Relaxed crystal structures

Ni3BiN (Pm-3m), relaxed in r2SCAN+rVV10:
{"group": "Pm-3m", "cell": {"a": 3.943}, "sites": [["Ni", "3c", 0, 0.5, 0.5], ["Bi", "1a", 0, 0, 0], ["N", "1b", 0.5, 0.5, 0.5]]}

Ni3BiN (P63/mmc), relaxed in r2SCAN+rVV10:
{"group": "P6_3/mmc", "cell": {"a": 5.476, "c": 4.97}, "sites": [["Ni", "6h", 0.1594, 0.3188, 0.25], ["Bi", "2d", "1/3", "2/3", 0.75], ["N", "2a", 0, 0, 0]]}

Ni3BiN (I4/mmm), relaxed in r2SCAN+rVV10:
{"group": "I4/mmm", "cell": {"a": 3.657, "c": 21.486}, "sites": [["Ni", "2a", 0, 0, 0], ["Ni", "2b", 0, 0, 0.5], ["Ni", "8g", 0, 0.5, 0.0912], ["N", "4e", 0, 0, 0.0841], ["Bi", "4e", 0.5, 0.5, 0.1839]]}

Ni3BiN (I-4m2), relaxed in r2SCAN+rVV10:
{"group": "I-4m2", "cell": {"a": 3.58, "c": 24.098}, "sites": [["Ni", "2a", 0, 0, 0], ["Ni", "2c", 0, 0.5, 0.25], ["Ni", "4f", 0, 0.5, 0.0855], ["Ni", "4f", 0, 0.5, 0.908], ["N", "4e", 0, 0, 0.0736], ["Bi", "4e", 0.5, 0.5, 0.1753]]}

Ni3N (P6322), relaxed in r2SCAN+rVV10:
{"group": "P6_322", "cell": {"a": 4.559, "c": 4.223}, "sites": [["Ni", "6g", 0.3281, 0, 0], ["N", "2c", "1/3", "2/3", 0.25]]}

Ni3BiN (P3), relaxed in r2SCAN+rVV10:
{"group": "P3", "cell": {"a": 4.512, "c": 16.44}, "sites": [["Ni", "3d", 0.3383, 0.0114, 0], ["Ni", "3d", 0.6701, -0.001, 0.1271], ["Ni", "3d", 0.3259, -0.0024, 0.2564], ["Ni", "3d", 0.6675, 0.0066, 0.3876], ["N", "1b", "1/3", "2/3", 0.0575], ["N", "1c", "2/3", "1/3", 0.1913], ["N", "1b", "1/3", "2/3", 0.3217], ["N", "1c", "2/3", "1/3", 0.4503], ["Bi", "1a", 0, 0, 0.5281], ["Bi", "1b", "1/3", "2/3", 0.6373], ["Bi", "1c", "2/3", "1/3", 0.7559], ["Bi", "1a", 0, 0, 0.8694]]}

Ni3BiN (P4/mmm), relaxed in r2SCAN+rVV10:
{"group": "P4/mmm", "cell": {"a": 3.647, "c": 21.56}, "sites": [["N", "1a", 0, 0, 0], ["Ni", "2f", 0, 0.5, 0], ["Ni", "2g", 0, 0, 0.0869], ["Ni", "2h", 0.5, 0.5, 0.088], ["N", "2g", 0, 0, 0.17], ["Ni", "4i", 0, 0.5, 0.1778], ["Bi", "2h", 0.5, 0.5, 0.2728], ["Bi", "2g", 0, 0, 0.4001], ["Ni", "2e", 0, 0.5, 0.5], ["N", "1d", 0.5, 0.5, 0.5]]}

Ni3BiN (P4/nmm), relaxed in r2SCAN+rVV10:
{"group": "P4/nmm", "origin": 1, "cell": {"a": 3.654, "c": 10.643}, "sites": [["Ni", "2c", 0, 0.5, -0.0081], ["Ni", "4f", 0, 0, 0.1803], ["N", "2c", 0, 0.5, 0.1592], ["Bi", "2c", 0, 0.5, 0.6314]]}

Ni3BiN (Cmcm), relaxed in r2SCAN+rVV10:
{"group": "Cmcm", "cell": {"a": 3.058, "b": 12.546, "c": 6.894}, "sites": [["N", "4a", 0, 0, 0], ["Ni", "4c", 0, 0.9555, 0.25], ["Ni", "8f", 0, 0.5926, 0.0525], ["Bi", "4c", 0, 0.2493, 0.25]]}

Ni3BiN (Cmcm), relaxed in r2SCAN+rVV10:
{"group": "Cmcm", "cell": {"a": 3.638, "b": 22.328, "c": 3.649}, "sites": [["Bi", "4c", 0, 0.0734, 0.25], ["Ni", "4c", 0, 0.664, 0.25], ["Ni", "4c", 0, 0.8364, 0.25], ["Ni", "4c", 0, 0.2461, 0.25], ["N", "4c", 0, 0.3259, 0.25]]}
